Relaxed surfaces of IrRu7B16 (Pmm2)

Miller indices refer to the conventional cell with roughly a = 5.7 Å, b = 4.7 Å, c = 8.1 Å. A slab's termination, or an adsorbate's site, needn't be the most stable one. Unless it was free, the lattice is the bulk crystal's, which may come from another functional.

A (210) slab (80 B, 5 Ir and 35 Ru atoms), relaxed in r2SCAN:
120
Lattice="8.0888 0 0 0 10.9453 0 0 0 25.1655" pbc="T T F"
B 6.65 8.946 7.234
B 6.665 10.59 7.17
B 1.46 0.784 7.348
B 5.499 0.801 7.338
B 6.632 3.493 7.339
B 1.429 6.254 7.328
B 2.577 8.992 7.329
B 2.606 3.508 7.372
B 5.465 6.245 7.36
Ru 7.476 1.628 7.74
Ru 3.409 7.097 7.748
Ru 0.656 9.842 7.744
Ru 4.681 9.827 7.723
Ru 3.428 1.61 7.788
Ru 0.621 4.326 7.755
Ru 4.666 4.319 7.771
Ir 7.447 7.05 7.765
B 1.44 2.369 8.012
B 2.589 5.125 7.997
B 6.633 5.094 8.016
B 1.412 7.863 7.961
B 5.483 7.871 8.024
B 2.611 10.591 8.019
B 5.488 2.357 8.076
B 6.629 1.967 9.627
B 1.463 4.716 9.641
B 2.574 7.461 9.638
B 1.451 10.189 9.64
B 5.485 10.195 9.62
B 2.577 1.985 9.656
B 5.513 4.725 9.652
B 6.632 7.451 9.68
Ru 3.423 0.017 10.17
Ir 7.483 0.035 10.214
Ru 0.61 2.75 10.169
Ru 4.661 2.755 10.186
Ru 3.43 5.489 10.162
Ru 7.481 5.474 10.19
Ru 0.617 8.222 10.183
Ru 4.659 8.235 10.151
B 1.472 0.808 10.614
B 5.486 0.798 10.595
B 2.569 3.546 10.606
B 6.621 3.535 10.586
B 1.476 6.281 10.595
B 5.511 6.278 10.6
B 2.574 9.016 10.603
B 6.621 9.022 10.581
B 2.575 0.455 12.101
B 6.617 0.45 12.122
B 1.471 3.187 12.094
B 5.49 3.187 12.102
B 2.575 5.932 12.084
B 6.619 5.952 12.083
B 1.479 8.667 12.094
B 5.519 8.677 12.082
Ru 0.626 1.23 12.599
Ru 4.664 1.224 12.587
Ru 3.423 3.967 12.583
Ir 7.471 3.967 12.583
Ru 0.626 6.704 12.567
Ru 4.664 6.71 12.579
Ru 3.435 9.44 12.583
Ru 7.48 9.44 12.583
B 6.617 7.484 13.043
B 2.575 2.002 13.081
B 6.619 1.982 13.082
B 1.471 4.747 13.071
B 5.49 4.747 13.063
B 2.575 7.479 13.065
B 1.479 10.212 13.072
B 5.519 10.202 13.084
B 1.476 1.653 14.57
B 5.511 1.656 14.565
B 2.569 4.388 14.559
B 6.621 4.399 14.579
B 1.472 7.126 14.552
B 5.486 7.136 14.57
B 2.574 9.863 14.563
B 6.621 9.857 14.584
Ru 3.43 2.445 15.003
Ru 7.481 2.46 14.976
Ru 0.61 5.184 14.997
Ru 4.661 5.179 14.98
Ru 3.423 7.917 14.995
Ir 7.483 7.899 14.951
Ru 4.659 10.645 15.014
Ru 0.617 10.657 14.983
B 2.574 0.473 15.527
B 6.632 0.483 15.486
B 1.463 3.218 15.525
B 5.513 3.209 15.513
B 2.577 5.949 15.51
B 6.629 5.967 15.538
B 1.451 8.69 15.525
B 5.485 8.685 15.545
B 5.483 0.063 17.141
B 6.633 2.84 17.149
B 5.488 5.576 17.089
B 2.611 8.288 17.146
B 1.412 0.071 17.205
B 2.589 2.809 17.168
B 1.44 5.565 17.154
Ru 3.409 0.837 17.418
Ir 7.447 0.884 17.4
Ru 0.621 3.608 17.41
Ru 4.666 3.615 17.395
Ru 3.428 6.324 17.377
Ru 7.476 6.306 17.425
Ru 0.656 9.037 17.422
Ru 4.681 9.052 17.443
B 1.429 1.68 17.837
B 5.465 1.689 17.806
B 2.606 4.426 17.794
B 6.632 4.441 17.827
B 5.499 7.133 17.828
B 1.46 7.15 17.818
B 2.577 9.887 17.836
B 6.65 9.933 17.932
B 6.665 8.289 17.996
